Relaxed structures: Sb3Hf on amorphous ZrO2

The learned potential PET-MAD made the oxide and the electrode by melting and quenching. DFT then relaxed the atoms toward forces of 0.1 eV/Å.

A periodic stack of oxide and electrode (Hf11O84Sb33Zr42), relaxed in r2SCAN:
170
Lattice="10.5 0 0 0 10.5 0 0 0 27.4003" pbc="T T T"
Zr 3.257 2.455 0.094
O 6.483 5.357 0.069
Zr 0.882 5.9 0.264
Zr 9.226 9.27 0.645
Zr 9.893 2.258 0.794
O 7.866 7.588 0.769
Zr 6.635 0.999 1.047
O 0.299 4.14 1.041
O 3.331 0.228 1.148
O 0.099 0.292 1.226
O 5.088 2.62 1.219
O 0.069 7.674 1.154
O 4.848 7.971 1.301
O 7.819 2.753 1.4
Zr 6.532 4.356 1.843
O 7.544 9.807 1.771
O 4.616 5.445 1.882
O 2.452 2.547 2.005
O 1.911 5.923 2.128
Zr 1.773 0.005 2.422
Zr 6.89 7.918 2.448
O 2.399 8.56 2.39
O 10.241 2.431 2.9
O 7.38 5.879 2.856
Zr 3.686 7.03 2.868
O 5.757 0.811 2.999
Zr 1.139 4.012 3.071
Zr 0.61 7.459 3.188
Zr 4.226 2.346 3.276
O 10.263 5.575 3.475
O 8.668 7.982 3.511
O 0.379 9.484 3.632
O 5.803 3.705 3.68
O 5.319 7.722 3.938
O 8.405 0.544 4.042
O 2.811 0.786 3.994
O 2.971 3.86 4.125
O 2.267 6.962 4.46
Zr 8.613 6.091 4.589
Zr 9.376 2.24 4.841
Zr 6.473 0.509 4.929
O 8.348 4.121 4.951
O 0.613 3.499 5.094
Zr 9.433 9.567 5.092
O 4.879 1.896 5.247
O 10.279 7.458 5.423
O 7.425 9.178 5.632
Zr 6.33 3.765 5.681
O 6.829 6.158 5.659
Zr 3.206 0.34 5.923
O 10.162 0.736 5.885
O 7.416 2.03 5.884
O 4.982 9.844 5.901
Zr 5.786 7.892 6.028
Zr 2.398 3.699 6.098
O 4.467 4.316 6.393
Zr 1.762 7.354 6.376
O 2.058 9.293 6.355
O 3.959 7.195 6.634
O 2.521 1.915 6.834
O 2.144 5.426 7.177
Hf 4.186 5.605 7.9
Sb 7.093 4.707 8.686
Sb 8.393 10.373 8.817
Sb 0.107 8.311 9.019
Sb 10.364 2.071 9.2
Sb 6.218 7.597 9.228
Sb 6.121 2.004 9.406
Sb 1.826 0.052 9.677
Sb 3.464 3.076 9.746
Sb 3.449 7.027 10.284
Hf 5.465 4.934 11.027
Sb 9.394 7.532 11.481
Sb 8.307 10.236 11.711
Sb 0.402 1.156 11.899
Hf 4.901 1.85 11.973
Sb 4.634 9.533 12.2
Sb 1.087 5.412 12.893
Sb 6.58 6.652 13.01
Hf 3.541 6.989 13.099
Sb 6.998 3.531 13.327
Sb 0.924 8.4 13.347
Sb 3.875 4.052 13.466
Sb 3.675 0.492 14.466
Hf 5.743 8.724 14.831
Sb 8.12 0.227 15.111
Sb 9.858 4.503 15.1
Sb 0.98 1.97 15.205
Hf 5.824 2.037 15.511
Hf 5.67 5.33 15.631
Hf 2.308 4.504 15.852
Hf 0.634 7.015 15.889
Sb 3.549 7.242 16
Sb 8.155 7.653 16.18
Sb 7.916 3.18 17.359
Sb 5.499 9.975 17.422
Sb 4.296 3.1 17.727
Sb 1.27 2.374 18.019
Sb 8.494 9.937 18.005
Sb 6.889 5.852 18.178
Sb 1.044 9.172 18.185
Sb 1.02 5.539 18.37
Hf 3.933 5.853 18.597
Sb 3.734 8.7 19.272
Hf 6.563 1.42 19.387
O 6.378 3.154 20.43
O 4.447 5.398 20.558
O 5.501 0.352 20.784
O 7.92 1.243 21.003
O 8.425 5.196 20.965
Zr 6.57 6.286 21.104
O 7.018 8.184 21.213
O 3.287 2.053 21.254
Zr 10.472 5.308 21.333
O 1.041 7.043 21.327
O 10.152 3.169 21.482
Zr 4.684 3.458 21.513
O 1.358 0.432 21.72
Zr 8.061 3.242 21.74
O 1.912 4.543 21.659
Zr 0.676 9.035 21.698
Zr 3.05 6.45 21.887
Zr 7.104 10.058 21.942
Zr 3.644 10.476 21.851
O 9.195 9.382 22.148
Zr 1.463 2.51 22.153
O 2.743 8.693 22.259
O 6.49 4.606 22.486
O 5.036 6.95 22.47
O 5.527 2.26 23.112
O 3.973 4.384 23.138
O 10.027 5.528 23.232
O 5.282 9.835 23.21
O 3.047 0.871 23.695
O 8.474 3.065 23.743
O 0.48 8.487 23.792
O 7.615 0.158 23.946
O 2.774 6.521 23.872
O 1.379 3.048 24.126
Zr 5.299 7.893 24.205
Zr 9.099 9.182 24.221
O 7.363 7.91 24.305
Zr 5.92 4.038 24.419
Zr 4.954 1.058 24.745
O 10.096 0.488 24.754
Zr 2.791 4.555 24.833
Zr 9.597 4.688 24.971
O 7.58 5.197 25.015
Zr 1.901 7.859 25.145
O 3.738 8.853 25.104
Zr 8.396 1.64 25.236
O 4.767 5.547 25.249
Zr 1.573 0.866 25.267
O 4.101 2.989 25.369
O 6.487 2.289 25.569
O 1.121 5.694 25.568
O 3.501 0.797 26.188
O 9.487 3.041 26.23
O 9.068 8.592 26.176
O 1.551 9.576 26.19
Zr 7.638 6.861 26.298
O 5.634 7.652 26.294
O 9.453 5.902 26.636
O 1.33 2.028 26.892
O 5.687 10.468 26.941
O 2.757 7.272 27.02
O 2.973 4.547 27.053
O 8.476 0.768 27.222
Zr 3.963 9.336 27.209
Zr 4.548 6.099 27.297

A periodic stack of oxide and electrode (Hf11O84Sb33Zr42), relaxed in r2SCAN:
170
Lattice="10.5 0 0 0 10.5 0 0 0 26.9554" pbc="T T T"
Zr 2.329 2.64 0.012
O 8.289 10.134 0.009
Zr 7.033 1.284 0.075
Zr 6.763 5.65 0.209
Zr 9.707 3.233 0.295
O 4.832 6.164 0.386
O 3.155 8.537 0.527
O 0.937 4.479 0.726
O 3.302 0.927 0.767
O 8.8 5.019 1.092
O 0.278 7.206 1.094
O 0.596 2.008 1.235
Zr 9.601 8.996 1.155
O 8.156 2.5 1.494
O 3.656 3.293 1.73
O 2.706 6.389 1.702
O 6.023 1.236 1.934
O 6.294 4.654 1.932
O 0.891 9.733 2.095
O 8.44 7.906 2.346
Zr 4.257 5.141 2.422
Zr 0.742 5.651 2.407
O 9.051 0.048 2.504
Zr 4.11 1.442 2.548
Zr 2.423 8.418 2.459
O 3.75 9.905 2.921
Zr 0.309 1.028 3.019
Zr 7.981 4.122 3.018
O 5.392 6.699 3.331
Zr 7.521 0.902 3.469
O 2.261 1.641 3.645
O 2.172 4.779 3.593
O 9.777 5.035 3.66
O 6.438 9.66 3.688
O 9.284 2.348 3.837
O 1.005 7.441 3.753
Zr 7.187 7.767 3.795
O 6.754 2.801 4.056
O 3.395 7.866 4.294
O 4.524 4.368 4.427
O 7.458 5.691 4.431
O 4.698 1.111 4.728
Zr 4.599 9.477 4.777
O 0.376 0.577 5.057
O 8.615 7.926 5.285
O 8.269 0.33 5.36
Zr 5.12 6.15 5.406
Zr 2.269 4.405 5.532
Zr 9.303 5.962 5.51
Zr 2.26 1.216 5.601
Zr 1.83 7.668 5.648
O 5.787 8.022 5.646
Zr 5.487 2.842 5.695
Zr 9.427 2.114 5.939
O 0.782 5.858 5.93
O 2.878 9.794 5.91
O 0.915 2.897 5.963
O 3.274 6.121 6.245
O 3.444 2.827 6.287
O 8.949 4.156 6.318
O 5.945 4.72 6.621
O 0.409 8.679 6.615
O 7.284 2.382 6.666
Zr 9.141 9.442 6.659
O 9.721 0.842 7.586
Hf 7.468 4.088 7.781
Sb 8.766 6.735 8.498
Sb 4.582 10.011 9.08
Sb 5.403 2.378 9.175
Sb 7.46 9.424 9.422
Hf 9.397 1.15 9.538
Sb 9.994 4.01 9.522
Sb 2.229 7.441 9.816
Sb 6.216 5.91 9.886
Sb 3.061 3.831 10.069
Sb 1.6 1.426 10.811
Sb 0.023 9.217 10.833
Hf 7.553 3.526 11.091
Hf 8.356 7.216 11.405
Hf 5.769 0.817 11.632
Hf 3.137 9.55 11.606
Sb 0.592 6.083 11.961
Sb 4.925 3.772 12.25
Hf 10.399 3.372 12.445
Sb 8.517 1.245 12.558
Sb 5.82 8.503 12.627
Hf 0.765 0.067 13.491
Sb 7.911 5.087 13.485
Sb 2.338 7.686 13.634
Sb 3.923 0.657 13.931
Sb 9.017 8.708 13.912
Sb 2.009 2.778 14.501
Hf 6.674 0.024 14.817
Sb 4.185 5.004 14.863
Sb 10.095 4.852 15.322
Sb 6.419 2.981 15.506
Sb 5.774 7.721 15.538
Sb 9.29 0.608 15.93
Sb 1.803 9.152 16.021
Sb 9.813 7.693 16.486
Sb 1.676 3.176 17.385
Sb 8.194 4.162 17.417
Hf 7.341 8.873 17.739
Sb 6.102 0.986 17.887
Sb 3.19 6.228 17.878
Hf 4.157 8.985 17.915
Sb 9.728 1.947 18.421
Sb 3.272 1.276 18.658
Sb 5.824 6.509 18.803
O 7.901 8.636 19.67
O 4.091 9.138 19.915
O 0.273 6.244 20.147
O 5.37 3.522 20.547
O 1.34 8.595 20.536
Zr 2.212 6.68 20.62
O 8.533 3.796 20.656
Zr 9.757 8.262 20.665
Zr 5.984 8.938 20.727
O 9.692 10.284 20.686
Zr 3.681 3.073 21.407
O 2.691 4.873 21.534
Zr 9.825 5.003 21.484
Zr 2.724 9.834 21.452
O 6.983 0.012 21.634
O 8.655 6.674 21.614
O 2.504 1.368 21.846
Zr 6.891 3.486 21.827
O 3.294 7.716 22.047
O 6.193 7.673 22.311
O 4.612 9.915 22.304
Zr 8.918 0.177 22.417
O 0.962 6.556 22.732
O 9.734 8.805 22.693
O 5.19 2.339 22.799
O 0.411 3.846 22.925
O 7.786 2.019 23.045
O 8.442 4.556 23.091
O 5.977 4.816 23.136
O 1.688 9.866 23.299
Zr 5.983 0.543 23.433
Zr 7.532 6.392 23.355
O 10.243 1.29 23.468
O 3.034 3.279 23.523
Zr 4.536 7.772 23.634
Zr 1.957 5.061 23.683
Zr 1.728 1.518 23.772
Zr 0.611 8.199 24.103
Zr 9.337 3.023 24.199
O 7.697 10.036 24.176
O 3.769 5.952 24.4
O 9.144 6.954 24.449
Zr 4.98 3.643 24.647
O 5.228 9.497 24.659
O 6.286 7.129 24.886
O 3.036 8.31 25.08
O 2.897 1.04 25.305
O 5.762 1.734 25.349
O 1.29 6.24 25.359
O 0.825 2.687 25.456
O 9.484 4.542 25.6
Zr 7.105 8.898 25.714
O 6.494 4.309 25.826
O 8.584 2.128 25.901
O 10.442 8.588 25.936
O 3.466 3.973 26.018
Zr 9.881 6.373 26.33
Zr 3.871 10.002 26.258
Zr 3.061 6.695 26.465
O 8.035 7.336 26.833
O 5.811 9.958 26.946

A periodic stack of oxide and electrode (Hf11O84Sb33Zr42), relaxed in r2SCAN:
170
Lattice="10.5 0 0 0 10.5 0 0 0 27.425" pbc="T T T"
O 2.877 2.09 0.046
Zr 7.516 2.446 0.11
O 9.528 3.174 0.186
Zr 3.923 4.026 0.244
O 5.455 2.351 0.278
O 5.584 5.5 0.277
Zr 7.23 9.291 0.452
O 0.454 0.915 0.804
O 1.211 8.115 0.795
O 8.053 0.677 0.859
O 2.73 10.154 1.036
O 8.413 5.676 1.054
O 3.044 5.805 1.141
O 5.577 10.13 1.315
O 9.011 8.928 1.488
O 0.455 5.561 1.629
O 1.387 3.201 1.773
O 6.704 7.768 1.877
O 7.38 3.195 2.009
Zr 4.979 6.472 2.029
Zr 9.591 4.055 2.171
Zr 2.122 1.297 2.268
Zr 9.451 0.29 2.373
O 4.228 4.086 2.369
O 4.03 8.167 2.358
O 4.181 1.386 2.542
Zr 8.651 7.175 2.558
Zr 1.907 8.504 2.662
Zr 2.105 4.807 2.957
O 0.839 10.276 3.014
Zr 5.692 2.695 3.074
O 9.685 2.147 3.191
Zr 4.975 9.935 3.202
O 8.528 5.214 3.432
O 10.439 7.866 3.426
O 2.272 6.743 3.674
O 6.386 0.872 3.795
O 5.638 6.054 3.826
O 3.091 9.937 3.852
O 0.303 4.352 4.096
O 8.732 10.013 4.094
O 2.004 1.958 4.252
O 8.2 7.339 4.638
O 2.833 4.687 4.937
O 5.849 9.016 4.917
O 5.464 3.241 5.003
Zr 0.049 2.484 5.185
Zr 9.104 5.471 5.311
Zr 9.971 8.695 5.317
Zr 2.153 0.183 5.484
Zr 6.049 6.989 5.451
Zr 7.309 10.354 5.514
O 0.144 0.46 5.697
Zr 2.268 6.645 5.713
O 1.613 8.676 5.69
O 8.88 3.472 5.907
O 0.049 6.678 6.002
O 4.149 7.012 6.114
Zr 3.345 3.134 6.166
O 7.212 5.432 6.228
O 3.6 1.135 6.37
O 1.4 2.856 6.607
Zr 6.8 3.356 6.581
O 8.463 9.149 6.561
O 7.127 1.445 6.665
O 4.906 3.499 7.57
Sb 1.919 5.153 8.387
Sb 5.836 6.864 8.777
Hf 4.649 4.237 9.372
Sb 7.826 3.532 9.624
Sb 3.205 7.279 9.704
Sb 1.702 2.751 9.965
Sb 4.271 1.408 10.604
Sb 0.239 7.86 10.911
Sb 7.319 6.019 11.002
Sb 7.492 0.049 11.217
Sb 0.369 0.158 11.732
Hf 6.477 2.739 11.95
Sb 4.847 5.18 12.345
Hf 2.311 6.417 12.357
Sb 1.185 3.708 12.562
Sb 3.462 9.041 12.722
Hf 2.866 1.338 13.239
Sb 9.097 2.239 13.238
Sb 9.641 6.675 13.377
Sb 8.451 9.567 13.804
Sb 5.635 0.997 14.077
Hf 0.792 8.946 14.2
Sb 6.355 4.304 14.703
Sb 6.403 7.751 14.931
Sb 2.936 7.208 15.026
Sb 3.62 3.304 15.515
Sb 1.81 0.641 15.845
Hf 4.267 9.686 15.91
Sb 9.588 3.447 16.021
Hf 9.556 0.624 16.095
Hf 8.507 6.03 16.167
Sb 6.81 0.574 16.828
Sb 1.557 4.845 16.956
Sb 10.05 8.32 17.008
Hf 6.849 8.277 17.786
Sb 4.213 1.76 17.855
Sb 6.564 5.439 18.29
Sb 4.125 8.253 18.35
Hf 7.791 2.652 18.789
Sb 9.347 5.215 18.95
Sb 10.275 1.131 19.066
Sb 1.902 3.088 19.192
Hf 1.377 8.203 19.477
Sb 7.393 10.185 19.764
O 1.708 6.48 20.345
O 7.069 3.018 20.599
O 2.349 9.458 20.688
O 4.473 0.985 20.788
O 4.554 4.33 20.887
O 10.421 8.383 20.936
Zr 4.587 9.516 21.159
Zr 3.416 5.778 21.481
O 4.516 7.398 21.493
Zr 7.773 4.757 21.6
Zr 5.205 2.558 21.681
O 7.412 6.719 21.881
Zr 0.854 10.213 21.886
Zr 0.382 6.547 22.061
O 9.687 4.764 22.221
Zr 8.246 8.791 22.218
O 1.559 1.575 22.341
O 6.207 8.984 22.517
O 9.45 10.446 22.609
O 1.743 4.916 22.714
O 1.981 7.431 22.844
Zr 0.493 3.196 22.875
O 6.548 4.066 23.025
O 6.248 1.373 23.176
O 3.917 10.165 23.187
O 3.978 2.808 23.344
O 9.628 7.573 23.292
O 4.262 5.645 23.378
Zr 5.857 6.9 23.385
O 1.459 9.912 23.719
O 9.523 2.453 23.86
Zr 2.732 1.107 24.207
O 7.882 9.391 24.24
Zr 5.795 10.143 24.343
Zr 2.715 8.305 24.495
O 1.634 3.036 24.598
Zr 2.952 4.656 24.606
O 4.797 8.164 24.554
Zr 9.138 0.633 24.656
Zr 5.995 2.851 24.663
O 7.281 6.448 24.695
O 4.595 1.257 25.266
Zr 9.246 7.848 25.32
O 7.456 1.389 25.515
O 2.667 6.464 25.514
O 0.683 1.049 25.642
O 4.508 4.009 25.681
O 0.896 8.138 25.698
O 2.878 10.019 25.868
O 7.229 3.871 26.019
O 9.86 6.116 26.215
O 9.512 9.732 26.191
O 5.855 9.842 26.362
O 1.982 4.395 26.687
O 7.73 7.767 26.702
Zr 7.409 5.749 26.768
Zr 0.884 2.63 26.957
Zr 1.084 9.835 26.955
Zr 1.179 6.351 27.156
Zr 4.354 0.501 27.33

A periodic stack of oxide and electrode (Hf11O84Sb33Zr42), relaxed in r2SCAN:
170
Lattice="10.5 0 0 0 10.5 0 0 0 27.2816" pbc="T T T"
Zr 7.477 8.841 0.011
O 8.851 3.226 0.125
O 8.277 0.191 0.168
Zr 7.034 1.981 0.247
Zr 4.498 5.94 0.412
O 0.195 1.483 0.876
O 8.719 7.418 1.019
O 0.795 3.976 1.147
O 4.136 7.9 1.162
O 0.207 9.274 1.236
O 2.908 0.056 1.444
O 5.487 1.6 1.592
O 3.693 4.402 1.682
O 6.432 9.175 1.826
O 0.745 6.801 1.853
O 8.324 4.802 1.984
O 5.877 6.207 2.016
Zr 9.572 3.101 2.141
O 7.891 1.951 2.201
Zr 1.202 0.355 2.398
Zr 1.811 5.156 2.37
Zr 4.237 2.619 2.769
Zr 5.203 7.878 2.942
Zr 9.805 8.017 2.874
Zr 6.937 0.338 3.083
O 8.725 9.776 3.237
O 2.453 1.822 3.369
O 10.366 1.692 3.491
Zr 7.071 5.269 3.476
O 0.15 4.307 3.557
O 3.306 7.068 3.595
O 5.525 3.89 3.775
O 8.325 6.899 3.929
O 0.764 9.469 3.878
O 5.279 1.338 4.208
O 2.748 4.273 4.2
O 6.069 9.251 4.328
O 5.799 6.587 4.648
O 0.367 6.963 4.555
Zr 1.119 2.834 4.832
O 7.8 1.167 4.894
O 8.019 4.123 4.866
Zr 9.597 0.211 5.022
Zr 2.163 7.955 4.999
Zr 4.141 5.388 5.243
Zr 9.691 5.433 5.381
Zr 6.314 2.696 5.502
O 3.266 9.534 5.523
Zr 7.442 7.854 5.828
O 0.522 1.285 5.919
Zr 5.096 10.186 5.934
O 8.945 9.122 5.973
O 0.428 4.169 6.166
O 2.924 6.604 6.21
O 5.156 4.149 6.334
O 8.44 6.354 6.617
O 5.646 1.384 6.8
O 6.041 8.757 6.898
Sb 10.496 7.303 9.391
Sb 4.76 4.707 9.821
Sb 2.818 7.336 10.008
Sb 3.444 1.625 10.23
Sb 6.674 6.809 10.225
Sb 5.402 9.525 10.199
Sb 0.644 4.707 10.432
Sb 0.917 0.304 10.501
Sb 6.719 2.573 10.473
Sb 8.271 9.493 11.161
Hf 9.075 6.701 11.91
Sb 8.873 3.6 12.126
Hf 3.039 9.511 12.076
Hf 3.119 4.214 12.217
Hf 6.265 4.916 12.515
Hf 5.04 1.512 12.685
Sb 1.831 1.673 12.934
Sb 3.785 6.839 12.931
Hf 6.086 8.586 12.978
Sb 0.472 8.448 13.24
Sb 0.665 5.287 13.397
Sb 7.677 0.505 13.741
Sb 7.698 6.597 14.472
Sb 4.462 3.625 14.723
Sb 3.763 10.295 14.747
Sb 7.669 3.507 15.163
Sb 0.45 0.721 15.647
Hf 8.81 8.989 15.664
Sb 3.646 6.72 16.009
Hf 5.818 1.336 16.106
Sb 0.682 7.264 16.195
Sb 5.812 8.782 16.228
Sb 10.482 3.503 16.262
Sb 8.058 0.27 18.035
Sb 1.798 1.478 18.056
Sb 7.375 4.276 18.076
Sb 8.182 7.554 18.304
Sb 4.724 2.683 18.506
Hf 0.362 9.46 18.596
Sb 3.603 5.814 18.709
Sb 3.171 9.136 18.706
Hf 9.654 2.587 19.053
Sb 0.718 6.366 19.099
Hf 5.816 9.091 19.283
O 8.118 2.215 20.586
O 0.348 2.88 20.628
O 0.41 9.786 20.574
O 3.05 1.255 20.933
O 7.94 5.704 20.929
O 5.543 7.732 20.868
O 5.922 10.382 20.898
Zr 7.922 0.276 21.245
Zr 7.28 3.914 21.379
O 5.264 4.434 21.394
Zr 1.07 1.075 21.641
O 2.73 4.804 21.57
Zr 0.657 8.075 21.731
Zr 4.202 6.335 21.8
Zr 7.395 7.284 21.805
O 2.686 8.093 21.846
Zr 3.979 10.064 21.824
Zr 3.852 2.993 21.899
Zr 0.747 4.471 21.938
O 8.704 8.905 21.884
O 10.35 6.308 22.266
O 9.665 1.018 22.424
O 9.127 3.982 22.679
O 1.851 2.588 22.845
O 5.933 6.392 23.012
O 2.207 10.381 22.985
O 4.503 1.284 23.086
O 6.775 3.095 23.194
O 7.34 0.288 23.252
O 4.807 9.105 23.534
O 0.357 8.78 23.597
O 3.521 6.736 23.732
O 3.973 3.776 23.842
O 8.306 7.15 23.762
Zr 8.618 2.13 23.894
O 0.994 4.856 23.919
Zr 8.866 9.227 24.064
Zr 9.457 5.451 24.251
Zr 2.474 8.693 24.413
Zr 5.65 0.295 24.73
Zr 2.873 1.92 24.705
Zr 5.581 7.339 24.806
O 9.366 0.46 25.001
O 9.792 3.294 24.994
Zr 5.819 3.713 24.994
Zr 2.592 5.438 25.094
O 6.948 8.991 25.127
O 7.607 4.919 25.171
O 1.342 7.051 25.196
O 3.493 10.457 25.289
O 7.123 1.915 25.421
O 4.714 2.093 25.651
O 4.706 5.423 25.684
O 1.184 1.313 25.778
O 2.281 3.563 25.911
O 3.992 7.983 25.854
O 9.452 8.609 26.104
O 9.849 5.719 26.37
O 1.635 9.157 26.425
Zr 0.435 3.042 26.604
Zr 10.378 10.439 26.716
O 6.49 6.933 26.756
O 5.642 10.267 26.793
Zr 0.514 7.388 27.112
O 6.294 3.984 27.235
Zr 3.767 9.583 27.24
Zr 7.962 5.364 27.257
O 2.467 6.03 27.261

A periodic stack of oxide and electrode (Hf11O84Sb33Zr42), relaxed in r2SCAN:
170
Lattice="10.5 0 0 0 10.5 0 0 0 27.2432" pbc="T T T"
Zr 1.983 2.905 0.122
O 0.639 9.383 0.073
Zr 9.809 0.279 0.262
Zr 7.349 3.527 0.556
Zr 9.769 5.875 0.561
O 3.156 4.419 0.832
O 3.474 1.723 1.011
O 0.982 6.85 1.08
O 5.904 10.066 1.159
O 0.699 4.216 1.251
O 3.602 6.927 1.345
O 3.135 9.521 1.299
O 0.809 1.573 1.372
O 6.344 7.534 1.447
O 8.684 1.829 1.556
O 5.858 4.811 1.641
O 6.153 2.247 1.739
O 8.645 9.658 1.703
O 8.568 4.592 1.928
Zr 2.137 5.548 2.241
Zr 4.739 8.521 2.23
O 9.084 7.015 2.259
Zr 7.208 0.51 2.474
Zr 2.467 0.751 2.451
Zr 10.102 3.029 2.699
Zr 7.228 6.182 2.767
Zr 5.351 3.473 3.238
O 3.494 4.526 3.5
Zr 9.375 8.661 3.452
O 3.894 1.9 3.646
O 0.427 4.808 3.653
O 5.275 6.973 3.701
O 5.845 9.543 3.666
O 0.716 9.935 3.664
O 1.403 2.184 3.769
O 3.342 9.897 3.79
O 2.436 6.881 3.906
O 6.855 4.587 4.08
O 6.369 1.634 4.21
O 8.374 10.269 4.158
O 7.801 7.558 4.339
O 9.315 2.212 4.405
Zr 4.798 0.467 4.901
Zr 2.051 8.682 4.879
O 0.136 7.685 4.978
Zr 2.813 3.116 5.199
Zr 3.977 5.987 5.175
Zr 0.303 0.959 5.264
Zr 6.143 8.176 5.317
Zr 0.229 5.7 5.406
O 4.746 4.008 5.474
O 3.941 8.15 5.658
Zr 7.786 1.114 5.824
O 2.14 4.968 5.855
O 8.96 5.098 5.918
O 5.876 6.369 6.133
O 6.282 10.145 6.141
Zr 7.051 4.606 6.212
O 3.802 1.546 6.266
O 1.694 10.114 6.264
O 1.382 2.229 6.437
O 9.462 0.543 6.616
O 7.183 2.737 6.724
Hf 2.508 0.924 7.723
Sb 3.859 5.882 8.714
Sb 3.833 9.022 8.835
Sb 0.049 5.847 9.049
Sb 6.69 5.946 9.064
Sb 5.005 1.734 9.39
Sb 1.026 9.707 9.772
Sb 1.826 2.682 9.942
Sb 9.486 3.294 10.414
Sb 6.027 9.81 10.519
Hf 2.08 7.208 10.672
Sb 9.368 7.804 10.912
Hf 4.185 3.999 11.011
Hf 3.176 0.422 11.397
Sb 6.852 4.81 11.675
Sb 9.019 0.473 11.943
Sb 1.941 5.088 12.488
Hf 9.591 5.409 12.569
Sb 4.023 8.411 12.576
Hf 0.959 2.257 12.866
Hf 0.936 9.348 12.88
Sb 4.017 2.354 13.444
Sb 8.625 2.874 13.88
Sb 9.27 7.85 14.436
Hf 3.579 10.391 14.719
Hf 8.777 0.197 14.769
Sb 0.572 4.698 15.014
Sb 2.349 7.753 14.979
Sb 4.215 5.314 15.222
Sb 0.955 0.574 15.438
Sb 6.26 9.692 15.407
Hf 2.545 2.972 16.009
Sb 7.004 4.533 16.062
Sb 9.858 7.273 17.343
Sb 4.229 1.135 17.437
Sb 8.815 1.393 17.486
Sb 2.903 8.214 17.796
Sb 3.557 5.062 17.938
Sb 5.92 8.694 18.032
Sb 6.386 2.875 18.319
Sb 0.533 3.221 18.258
Sb 7.324 6.247 18.292
Hf 1.582 0.504 18.499
Sb 9.493 9.582 18.994
O 2.087 0.629 20.398
O 2.621 7.675 20.657
O 10.126 6.948 20.859
Zr 6.9 9.569 21.019
O 4.872 10.237 21.016
O 1.62 4.551 21.201
O 4.748 5.374 21.239
O 7.05 1.191 21.298
Zr 1.527 2.461 21.324
O 8.182 4.624 21.436
O 6.617 7.682 21.353
O 10.06 2.819 21.527
Zr 3.083 9.355 21.564
Zr 10.162 5.201 21.792
Zr 3.006 6.071 21.808
Zr 6.527 5.788 21.874
Zr 8.125 2.634 22.13
O 3.452 2.453 22.181
O 8.574 9.463 22.272
Zr 10.213 8.241 22.356
Zr 5.152 1.285 22.458
O 1.287 9.586 22.537
O 6.201 3.204 22.691
O 3.933 7.792 22.891
O 1.18 6.755 22.995
O 9.008 6.683 23.224
O 6.221 10.104 23.289
O 3.61 10.41 23.4
O 1.322 1.837 23.47
O 0.123 4.392 23.624
O 2.975 4.879 23.622
O 8.632 1.587 23.848
O 6.272 5.759 23.87
Zr 2.989 2.935 24.214
Zr 8.181 10.063 24.243
O 4.885 2.006 24.443
O 8.165 4.09 24.354
Zr 4.709 8.839 24.427
O 10.122 9.383 24.389
Zr 1.415 10.459 24.473
Zr 6.133 3.757 24.716
Zr 1.405 5.735 24.717
O 7.172 8.248 24.861
Zr 9.858 3.056 24.972
Zr 8.086 6.296 24.962
O 2.68 9.076 25.391
O 1.43 3.743 25.605
O 2.824 1.532 25.841
O 4.301 4.031 25.778
O 10.179 6.059 25.778
O 0.08 1.274 25.871
O 5.413 10.138 25.904
O 2.706 6.422 26.129
O 6.579 2.352 26.295
O 5.081 7.603 26.284
O 6.625 5.032 26.41
O 8.194 10.213 26.353
Zr 4.826 1.319 26.593
O 9.167 3.773 26.774
O 8.248 7.075 26.932
Zr 4.585 5.673 27.044
Zr 6.873 8.655 26.969
Zr 2.265 8.179 27.235
